Relaxed structures from a DFT study of gaseous Hf(MeCp)Me; name: methyl(methylcyclopentadienyl)hafnium

They can include metastable forms and fragments. An ion may have rearranged or come apart. Learned potentials proposed many of the starting structures.

The neutral form of Hf(MeCp)Me (7 C, 10 H and 1 Hf atoms, singlet), relaxed in ωB97X-D3(BJ):
18
pbc="F F F"
Hf 0.702 -0.187 -0.944
C -1.046 -1.079 0.645
C -0.736 0.22 1.121
C -0.123 0.558 2.452
C -1.15 1.144 0.128
C -1.73 0.42 -0.948
C -1.665 -0.958 -0.628
H -0.857 -2.01 1.181
H 0.466 1.486 2.398
H 0.538 -0.247 2.805
H -0.909 0.704 3.212
H -1.057 2.229 0.196
H -2.162 0.851 -1.852
H -2.036 -1.779 -1.241
C 2.665 -0.319 -1.988
H 2.563 -0.654 -3.038
H 3.348 -1.035 -1.488
H 3.188 0.657 -2.012

The cation of Hf(MeCp)Me (7 C, 10 H and 1 Hf atoms, charge +1, doublet), relaxed in ωB97X-D3(BJ):
18
pbc="F F F"
Hf 1.527 0.465 -0.167
C -0.512 1.054 -1.382
C -0.909 0.278 -0.257
C -1.784 0.732 0.874
C -0.341 -1.015 -0.419
C 0.397 -1.042 -1.642
C 0.273 0.239 -2.24
H -0.792 2.096 -1.557
H -1.649 1.801 1.09
H -1.591 0.156 1.79
H -2.84 0.578 0.6
H -0.459 -1.847 0.277
H 0.918 -1.905 -2.06
H 0.721 0.549 -3.187
C 1.69 -0.429 1.794
H 0.866 -0.249 2.502
H 1.887 -1.515 1.764
H 2.6 0.055 2.219

The anion of Hf(MeCp)Me (7 C, 10 H and 1 Hf atoms, charge -1, doublet), relaxed in ωB97X-D3(BJ):
18
pbc="F F F"
Hf 0.882 -0.711 -0.38
C -0.582 0.195 1.503
C -0.951 0.994 0.396
C -0.773 2.483 0.282
C -1.518 0.146 -0.582
C -1.523 -1.191 -0.08
C -0.938 -1.16 1.225
H -0.113 0.564 2.416
H -0.642 2.783 -0.769
H 0.119 2.815 0.836
H -1.651 3.021 0.687
H -1.89 0.471 -1.555
H -1.952 -2.061 -0.576
H -0.84 -2.003 1.91
C 2.827 -1.507 -1.214
H 2.918 -2.611 -1.256
H 3.666 -1.117 -0.598
H 2.961 -1.112 -2.244
